Relaxed structures from a DFT study of aniline adsorbed on bare Ir(111)

They can include metastable forms and reference structures, such as a clean host or a free molecule. Learned potentials proposed many of the starting structures, and made any amorphous part.

A slab (C6H7Ir64N), relaxed in rev-vdW-DF2 with the first 32 atoms held:
78
Lattice="10.9141 0 0 -5.4571 9.4519 0 0 0 28.182" pbc="T T F"
Ir 0 1.575 5.033
Ir 2.729 1.575 5.033
Ir 5.457 1.575 5.033
Ir 8.186 1.575 5.033
Ir -1.364 3.938 5.033
Ir 1.364 3.938 5.033
Ir 4.092 3.938 5.033
Ir 6.821 3.938 5.033
Ir -2.729 6.302 5.033
Ir 0 6.302 5.033
Ir 2.729 6.302 5.033
Ir 5.457 6.302 5.033
Ir -4.092 8.664 5.033
Ir -1.364 8.664 5.033
Ir 1.364 8.664 5.033
Ir 4.092 8.664 5.033
Ir 1.364 0.788 7.26
Ir 4.092 0.788 7.26
Ir 6.821 0.788 7.26
Ir 9.55 0.788 7.26
Ir 0 3.15 7.26
Ir 2.729 3.15 7.26
Ir 5.457 3.15 7.26
Ir 8.186 3.15 7.26
Ir -1.364 5.514 7.26
Ir 1.364 5.514 7.26
Ir 4.092 5.514 7.26
Ir 6.821 5.514 7.26
Ir -2.729 7.877 7.26
Ir 0 7.877 7.26
Ir 2.729 7.877 7.26
Ir 5.457 7.877 7.26
Ir 2.727 0.004 9.43
Ir 1.356 2.371 9.444
Ir 4.1 2.366 9.443
Ir -4.091 7.087 9.445
Ir 6.838 2.346 9.465
Ir 9.538 2.35 9.466
Ir -2.719 4.719 9.454
Ir 0.002 4.746 9.49
Ir 2.731 4.747 9.46
Ir 5.464 4.724 9.454
Ir -1.347 7.085 9.462
Ir 1.382 7.089 9.467
Ir 4.092 7.094 9.463
Ir 0.015 9.44 9.451
Ir 2.736 9.443 9.484
Ir 5.442 9.442 9.466
Ir 0.03 1.604 11.625
Ir 2.719 1.591 11.629
Ir 5.411 1.614 11.616
Ir -1.38 3.929 11.647
Ir 1.373 3.931 11.638
Ir 4.09 3.94 11.635
Ir 6.833 3.933 11.642
Ir -2.737 6.298 11.639
Ir 5.506 6.269 11.621
Ir -4.063 8.672 11.628
Ir -1.417 8.696 11.609
Ir -0.023 6.286 11.708
Ir 2.766 6.289 11.695
Ir 1.295 8.693 11.702
Ir 8.168 1.568 11.797
Ir 4.179 8.671 11.772
C 2.73 7.048 13.719
C 1.457 7.796 13.69
C 8.039 0.647 13.802
N 0.288 6.932 13.806
C 3.922 7.917 13.819
C 1.368 9.232 13.793
C 3.853 9.347 13.844
H -0.559 7.437 14.091
H 5.892 0.223 14.156
H 10.183 0.437 14.215
H 4.834 7.441 14.189
H 0.452 6.127 14.422
H 2.741 6.176 14.391
H 7.984 1.505 14.485

A slab (C6H7Ir64N), relaxed in vdW-DF2 with the first 32 atoms held:
78
Lattice="11.2731 0 0 -5.6365 9.7628 0 0 0 29.1088" pbc="T T F"
Ir 0 1.627 5.198
Ir 2.818 1.627 5.198
Ir 5.637 1.627 5.198
Ir 8.455 1.627 5.198
Ir -1.409 4.068 5.198
Ir 1.409 4.068 5.198
Ir 4.227 4.068 5.198
Ir 7.045 4.068 5.198
Ir -2.818 6.509 5.198
Ir 0 6.509 5.198
Ir 2.818 6.509 5.198
Ir 5.637 6.509 5.198
Ir -4.227 8.949 5.198
Ir -1.409 8.949 5.198
Ir 1.409 8.949 5.198
Ir 4.227 8.949 5.198
Ir 1.409 0.814 7.499
Ir 4.227 0.814 7.499
Ir 7.045 0.814 7.499
Ir 9.864 0.814 7.499
Ir 0 3.254 7.499
Ir 2.818 3.254 7.499
Ir 5.637 3.254 7.499
Ir 8.455 3.254 7.499
Ir -1.409 5.695 7.499
Ir 1.409 5.695 7.499
Ir 4.227 5.695 7.499
Ir 7.045 5.695 7.499
Ir -2.818 8.136 7.499
Ir 0 8.136 7.499
Ir 2.818 8.136 7.499
Ir 5.637 8.136 7.499
Ir 2.812 0.006 9.729
Ir 4.232 2.448 9.743
Ir 1.396 2.452 9.745
Ir -4.227 7.321 9.747
Ir 7.064 2.422 9.769
Ir 9.846 2.425 9.772
Ir -2.809 4.872 9.758
Ir 0 4.91 9.806
Ir 2.817 4.916 9.772
Ir 5.642 4.878 9.757
Ir -1.393 7.319 9.768
Ir 1.431 7.329 9.776
Ir 4.225 7.331 9.775
Ir 0.019 9.751 9.762
Ir 2.823 9.757 9.79
Ir 5.608 9.751 9.781
Ir 2.807 1.645 12.007
Ir 0.032 1.664 12
Ir 5.578 1.677 11.989
Ir -1.433 4.047 12.03
Ir 1.419 4.059 12.018
Ir 4.221 4.072 12.014
Ir 7.064 4.052 12.024
Ir -2.828 6.506 12.018
Ir 5.701 6.461 11.995
Ir -4.19 8.959 12.006
Ir -1.473 8.986 11.985
Ir -0.028 6.477 12.094
Ir 2.867 6.499 12.092
Ir 1.315 8.984 12.069
Ir 8.431 1.609 12.232
Ir 4.346 8.953 12.175
C 2.815 7.311 14.182
C 1.531 8.042 14.19
C 8.291 0.58 14.281
N 0.356 7.183 14.315
C 4.007 8.182 14.305
C 1.441 9.471 14.261
C 3.933 9.605 14.344
H 6.149 0.15 14.602
H -0.48 7.679 14.622
H 10.431 0.387 14.707
H 4.914 7.707 14.657
H 2.839 6.42 14.809
H 8.219 1.442 14.941
H 0.525 6.375 14.913
